Relaxed structures from a DFT study of tBuOH adsorbed on amorphous HfO2 with 6.7 OH per nm²

They can include metastable forms and reference structures, such as a clean host or a free molecule. Learned potentials proposed many of the starting structures, and made any amorphous part.

A slab (C4H24Hf28O64), relaxed in r2SCAN+rVV10 with the first 49 atoms held:
120
Lattice="11.0452 0 0 -0.3012 10.8186 0 0 0 34" pbc="T T F"
H 3.936 6.808 5
O 4.146 7.473 5.655
H 0.503 1.544 6.021
H 2.618 3.776 6.006
O 1.034 0.885 6.479
O 1.971 3.436 6.627
H 6.892 8.544 6.691
O 1.544 9.102 6.869
O 9.528 8.735 7.066
Hf 3.057 7.979 7.209
H 4.377 10.627 7.22
O 2.018 6.307 7.3
O 4.565 9.685 7.311
O 6.901 8.257 7.61
Hf -0.088 9.996 7.559
O 10.165 4.413 7.75
Hf 2.333 1.742 7.914
O 4.261 1.958 7.916
Hf 1.026 4.792 7.981
H 6.879 6.044 7.958
O 9.872 0.572 8.287
O 6.962 5.309 8.578
O 7.571 2.533 8.751
Hf 8.725 8.243 8.782
O 1.72 0.124 8.932
Hf 5.617 9.168 9.042
O 1.548 3.061 9.13
Hf 8.717 4.309 9.109
O 3.958 7.954 9.117
Hf 5.618 2.347 9.356
O 9.403 6.454 9.389
O 10.53 9.066 9.431
O 5.564 0.263 9.567
Hf 8.797 1.012 9.78
O 7.66 9.826 9.836
O 0.983 5.385 9.872
O 5.046 4.194 9.951
O 6.887 7.56 9.973
O 9.74 2.813 10.215
Hf 6.206 5.764 10.69
O 1.466 8.172 10.661
Hf 0.733 10.249 10.7
Hf -0.152 6.857 10.828
Hf 0.517 3.438 10.92
O 7.726 4.499 10.956
O 4.279 2.079 11.061
O 6.846 1.814 11.203
Hf 3.387 7.977 11.179
O 5.192 9.052 11.168
O 9.973 0.157 11.242
O 0.986 1.482 11.341
O 4.175 6.113 11.33
O 2.793 10.166 11.544
Hf 5.181 0.303 11.643
O 10.292 5.037 11.594
Hf 4.026 4.001 11.767
O 9.402 8.091 11.794
Hf 7.377 8.715 11.762
O 2.086 3.875 12.165
O 6.744 6.887 12.476
O 6.688 10.463 12.537
Hf 7.479 3.119 12.596
O 5.775 4.253 12.604
O 0.447 9.897 12.723
O 0.391 6.866 12.918
Hf 10.78 1.059 12.974
O 8.851 1.71 13.206
O -0.078 3.151 13.233
O 3.017 8.108 13.246
O 4.392 0.181 13.509
Hf 10.226 5.144 13.579
Hf 10.154 8.585 13.745
Hf 2.24 10.082 13.745
O 8.295 4.649 13.857
H 5.806 4.859 13.92
O 7.949 8.762 13.862
O 3.202 5.203 14.016
O 1.558 1.224 14.074
O 6.539 1.879 14.073
Hf 7.936 0.155 14.224
Hf 1.859 3.32 14.161
O 3.892 2.862 14.306
Hf 7.418 6.694 14.384
Hf 1.928 6.803 14.376
O 9.652 10.511 14.381
O 9.456 6.823 14.62
O 0.742 5.044 14.825
O 5.89 5.296 14.844
O 0.982 8.612 14.864
Hf 4.925 1.306 15.077
H 8.342 2.551 15.636
O 6.107 10.584 15.629
O 3.091 10.667 15.697
Hf 4.188 4.664 15.79
H 5.985 9.637 15.832
O 8.425 1.651 15.986
O 6.615 7.635 15.96
H 0.043 1.646 16.204
O 2.96 6.451 16.171
O 2.352 3.592 16.253
H 2.484 10.708 16.44
H 6.028 7.117 16.532
O 5.055 2.797 16.6
H 10.464 3.274 16.58
H 1.687 4.186 16.62
C 10.559 2.247 16.948
H 9.561 10.445 16.91
H 3.176 6.913 16.984
C 9.19 1.649 17.225
H 5.521 2.818 17.437
O 4.915 5.524 17.486
C 9.289 0.194 17.645
H 7.993 10.572 17.736
H 0.12 2.273 17.856
H 8.248 3.489 17.867
H 5.644 5.177 18.002
C 8.41 2.474 18.24
H 7.444 2.004 18.438
H 9.793 0.122 18.609
H 8.957 2.544 19.182

A slab (C4H24Hf28O64), relaxed in r2SCAN+rVV10 with the first 49 atoms held:
120
Lattice="11.0452 0 0 -0.3012 10.8186 0 0 0 34" pbc="T T F"
H 3.936 6.808 5
O 4.146 7.473 5.655
H 0.503 1.544 6.021
H 2.618 3.776 6.006
O 1.034 0.885 6.479
O 1.971 3.436 6.627
H 6.892 8.544 6.691
O 1.544 9.102 6.869
O 9.528 8.735 7.066
Hf 3.057 7.979 7.209
H 4.377 10.627 7.22
O 2.018 6.307 7.3
O 4.565 9.685 7.311
O 6.901 8.257 7.61
Hf -0.088 9.996 7.559
O 10.165 4.413 7.75
Hf 2.333 1.742 7.914
O 4.261 1.958 7.916
Hf 1.026 4.792 7.981
H 6.879 6.044 7.958
O 9.872 0.572 8.287
O 6.962 5.309 8.578
O 7.571 2.533 8.751
Hf 8.725 8.243 8.782
O 1.72 0.124 8.932
Hf 5.617 9.168 9.042
O 1.548 3.061 9.13
Hf 8.717 4.309 9.109
O 3.958 7.954 9.117
Hf 5.618 2.347 9.356
O 9.403 6.454 9.389
O 10.53 9.066 9.431
O 5.564 0.263 9.567
Hf 8.797 1.012 9.78
O 7.66 9.826 9.836
O 0.983 5.385 9.872
O 5.046 4.194 9.951
O 6.887 7.56 9.973
O 9.74 2.813 10.215
Hf 6.206 5.764 10.69
O 1.466 8.172 10.661
Hf 0.733 10.249 10.7
Hf -0.152 6.857 10.828
Hf 0.517 3.438 10.92
O 7.726 4.499 10.956
O 4.279 2.079 11.061
O 6.846 1.814 11.203
Hf 3.387 7.977 11.179
O 5.192 9.052 11.168
O 9.975 0.157 11.241
O 0.987 1.483 11.341
O 4.175 6.113 11.33
O 2.793 10.166 11.545
Hf 5.181 0.303 11.642
O 10.293 5.037 11.595
Hf 4.026 4 11.767
O 9.402 8.091 11.794
Hf 7.377 8.715 11.762
O 2.086 3.876 12.165
O 6.744 6.887 12.476
O 6.688 10.463 12.537
Hf 7.479 3.119 12.596
O 5.775 4.253 12.604
O 0.448 9.897 12.723
O 0.391 6.866 12.918
Hf 10.781 1.059 12.974
O 8.851 1.709 13.202
O -0.079 3.151 13.234
O 3.017 8.108 13.246
O 4.392 0.182 13.509
Hf 10.227 5.144 13.579
Hf 10.154 8.585 13.745
Hf 2.24 10.082 13.746
O 8.295 4.651 13.855
H 5.806 4.858 13.921
O 7.949 8.761 13.861
O 3.202 5.204 14.017
O 1.558 1.225 14.075
O 6.542 1.881 14.078
Hf 7.937 0.155 14.223
Hf 1.859 3.32 14.161
O 3.893 2.862 14.304
Hf 7.418 6.694 14.383
Hf 1.928 6.803 14.376
O 9.653 10.51 14.379
O 9.456 6.824 14.621
O 0.742 5.045 14.826
O 5.89 5.295 14.845
O 0.982 8.612 14.865
Hf 4.925 1.306 15.077
O 6.106 10.583 15.628
H 8.329 2.544 15.651
O 3.091 10.668 15.698
Hf 4.187 4.664 15.79
H 5.982 9.636 15.828
O 8.437 1.64 15.984
O 6.614 7.636 15.958
H 0.052 1.678 16.224
O 2.96 6.45 16.172
O 2.352 3.592 16.253
H 2.483 10.71 16.439
H 6.026 7.118 16.529
O 5.051 2.795 16.602
H 10.442 3.289 16.614
H 1.686 4.187 16.617
H 9.602 10.448 16.895
C 10.551 2.26 16.971
H 3.175 6.914 16.984
C 9.191 1.635 17.23
H 5.474 2.812 17.461
O 4.916 5.522 17.487
C 9.313 0.176 17.632
H 8.025 10.534 17.709
H 0.105 2.285 17.884
H 8.214 3.45 17.89
H 5.656 5.179 17.991
C 8.387 2.431 18.248
H 7.425 1.944 18.424
H 9.811 0.102 18.599
H 8.92 2.492 19.198

A slab (C4H24Hf28O64), relaxed in r2SCAN+rVV10 with the first 49 atoms held:
120
Lattice="11.0452 0 0 -0.3012 10.8186 0 0 0 34" pbc="T T F"
H 3.936 6.808 5
O 4.146 7.473 5.655
H 0.503 1.544 6.021
H 2.618 3.776 6.006
O 1.034 0.885 6.479
O 1.971 3.436 6.627
H 6.892 8.544 6.691
O 1.544 9.102 6.869
O 9.528 8.735 7.066
Hf 3.057 7.979 7.209
H 4.377 10.627 7.22
O 2.018 6.307 7.3
O 4.565 9.685 7.311
O 6.901 8.257 7.61
Hf -0.088 9.996 7.559
O 10.165 4.413 7.75
Hf 2.333 1.742 7.914
O 4.261 1.958 7.916
Hf 1.026 4.792 7.981
H 6.879 6.044 7.958
O 9.872 0.572 8.287
O 6.962 5.309 8.578
O 7.571 2.533 8.751
Hf 8.725 8.243 8.782
O 1.72 0.124 8.932
Hf 5.617 9.168 9.042
O 1.548 3.061 9.13
Hf 8.717 4.309 9.109
O 3.958 7.954 9.117
Hf 5.618 2.347 9.356
O 9.403 6.454 9.389
O 10.53 9.066 9.431
O 5.564 0.263 9.567
Hf 8.797 1.012 9.78
O 7.66 9.826 9.836
O 0.983 5.385 9.872
O 5.046 4.194 9.951
O 6.887 7.56 9.973
O 9.74 2.813 10.215
Hf 6.206 5.764 10.69
O 1.466 8.172 10.661
Hf 0.733 10.249 10.7
Hf -0.152 6.857 10.828
Hf 0.517 3.438 10.92
O 7.726 4.499 10.956
O 4.279 2.079 11.061
O 6.846 1.814 11.203
Hf 3.387 7.977 11.179
O 5.192 9.052 11.168
O 9.975 0.17 11.251
O 0.999 1.491 11.346
O 4.183 6.123 11.344
Hf 5.151 0.295 11.634
O 10.282 5.045 11.6
O 2.793 10.187 11.55
Hf 7.388 8.701 11.743
Hf 4.04 3.965 11.815
O 9.413 8.106 11.794
O 2.075 3.975 12.145
O 6.768 6.891 12.474
O 6.698 10.466 12.483
Hf 7.495 3.139 12.579
O 5.815 4.302 12.591
O 0.453 9.915 12.73
O 0.389 6.879 12.924
Hf 10.788 1.066 12.984
O 8.861 1.732 13.244
O -0.066 3.159 13.205
O 3.006 8.124 13.248
O 4.462 0.099 13.533
Hf 10.235 5.16 13.584
Hf 10.158 8.615 13.752
O 7.944 8.783 13.841
Hf 2.255 10.097 13.764
O 3.877 2.824 13.943
O 8.307 4.652 13.901
H 5.799 4.928 13.882
Hf 7.901 0.154 14.14
O 1.551 1.237 14.08
O 6.559 1.906 14.052
Hf 1.873 3.328 14.109
O 3.221 5.26 14.063
Hf 7.427 6.747 14.4
Hf 1.913 6.824 14.377
O 9.621 10.535 14.389
O 9.47 6.849 14.619
O 0.758 5.029 14.816
O 5.878 5.376 14.806
O 0.989 8.646 14.865
Hf 4.885 1.433 15
H 9.756 2.575 15.681
H 7.94 4.045 15.704
O 3.095 10.797 15.701
O 6.207 10.801 15.693
Hf 4.21 4.83 15.829
O 6.655 7.698 15.967
H 6.076 9.891 16.013
O 2.502 3.511 16.171
O 2.87 6.511 16.224
H 2.768 0.111 16.416
O 5.159 2.989 16.423
H 8.742 1.429 16.593
H 6.111 3.191 16.603
O 7.667 3.907 16.635
H 6.071 7.199 16.565
C 9.444 2.265 16.683
H 1.805 3.974 16.652
H 10.198 4.912 16.724
H 3.051 7.029 17.011
H 10.324 1.899 17.217
C 8.778 3.419 17.422
O 4.977 5.754 17.447
C 9.754 4.564 17.659
H 5.748 5.331 17.84
H 9.237 5.406 18.124
H 10.563 4.247 18.322
H 7.435 2.152 18.542
C 8.163 2.945 18.728
H 7.659 3.772 19.232
H 8.934 2.557 19.394

A slab (C4H24Hf28O64), relaxed in r2SCAN+rVV10 with the first 49 atoms held:
120
Lattice="11.0452 0 0 -0.3012 10.8186 0 0 0 34" pbc="T T F"
H 3.936 6.808 5
O 4.146 7.473 5.655
H 0.503 1.544 6.021
H 2.618 3.776 6.006
O 1.034 0.885 6.479
O 1.971 3.436 6.627
H 6.892 8.544 6.691
O 1.544 9.102 6.869
O 9.528 8.735 7.066
Hf 3.057 7.979 7.209
H 4.377 10.627 7.22
O 2.018 6.307 7.3
O 4.565 9.685 7.311
O 6.901 8.257 7.61
Hf -0.088 9.996 7.559
O 10.165 4.413 7.75
Hf 2.333 1.742 7.914
O 4.261 1.958 7.916
Hf 1.026 4.792 7.981
H 6.879 6.044 7.958
O 9.872 0.572 8.287
O 6.962 5.309 8.578
O 7.571 2.533 8.751
Hf 8.725 8.243 8.782
O 1.72 0.124 8.932
Hf 5.617 9.168 9.042
O 1.548 3.061 9.13
Hf 8.717 4.309 9.109
O 3.958 7.954 9.117
Hf 5.618 2.347 9.356
O 9.403 6.454 9.389
O 10.53 9.066 9.431
O 5.564 0.263 9.567
Hf 8.797 1.012 9.78
O 7.66 9.826 9.836
O 0.983 5.385 9.872
O 5.046 4.194 9.951
O 6.887 7.56 9.973
O 9.74 2.813 10.215
Hf 6.206 5.764 10.69
O 1.466 8.172 10.661
Hf 0.733 10.249 10.7
Hf -0.152 6.857 10.828
Hf 0.517 3.438 10.92
O 7.726 4.499 10.956
O 4.279 2.079 11.061
O 6.846 1.814 11.203
Hf 3.387 7.977 11.179
O 5.192 9.052 11.168
O 9.98 0.158 11.239
O 0.992 1.485 11.343
O 4.175 6.113 11.334
O 2.792 10.168 11.545
Hf 5.183 0.302 11.644
O 10.29 5.037 11.594
Hf 4.03 3.993 11.773
O 9.402 8.094 11.796
Hf 7.377 8.714 11.763
O 2.085 3.899 12.166
O 6.747 6.887 12.476
O 6.692 10.463 12.536
Hf 7.478 3.122 12.594
O 5.778 4.265 12.608
O 0.448 9.897 12.724
O 0.392 6.865 12.914
Hf 10.78 1.059 12.973
O 8.851 1.711 13.196
O -0.077 3.15 13.227
O 3.016 8.11 13.245
O 4.4 0.167 13.511
Hf 10.227 5.141 13.578
Hf 10.153 8.588 13.745
Hf 2.242 10.086 13.746
O 8.293 4.655 13.857
H 5.793 4.879 13.926
O 7.947 8.759 13.865
O 3.202 5.213 14.044
O 1.555 1.224 14.077
O 6.542 1.883 14.07
Hf 7.936 0.161 14.223
Hf 1.861 3.318 14.155
O 3.888 2.857 14.255
Hf 7.43 6.691 14.381
Hf 1.922 6.803 14.362
O 9.65 10.512 14.379
O 9.465 6.823 14.617
O 0.741 5.043 14.826
O 5.881 5.316 14.852
O 0.983 8.611 14.867
Hf 4.921 1.32 15.07
O 6.1 10.592 15.622
H 8.273 2.551 15.666
O 3.083 10.687 15.702
Hf 4.19 4.674 15.806
H 5.97 9.649 15.829
O 8.432 1.647 15.975
O 6.666 7.623 15.987
H 0.039 1.663 16.225
O 2.359 3.587 16.246
O 2.959 6.483 16.18
H 2.45 10.789 16.418
O 5.055 2.801 16.567
H 10.448 3.285 16.595
H 1.68 4.17 16.605
H 6.151 7.056 16.577
H 9.561 10.453 16.915
C 10.545 2.259 16.965
H 3.021 7.045 16.953
C 9.176 1.653 17.227
H 5.472 2.977 17.414
C 9.282 0.199 17.647
O 4.976 5.279 17.564
H 7.989 10.571 17.734
H 0.097 2.287 17.879
H 8.204 3.487 17.856
C 8.375 2.472 18.228
H 4.703 5.927 18.211
H 7.41 1.997 18.413
H 9.783 0.13 18.613
H 8.909 2.547 19.177
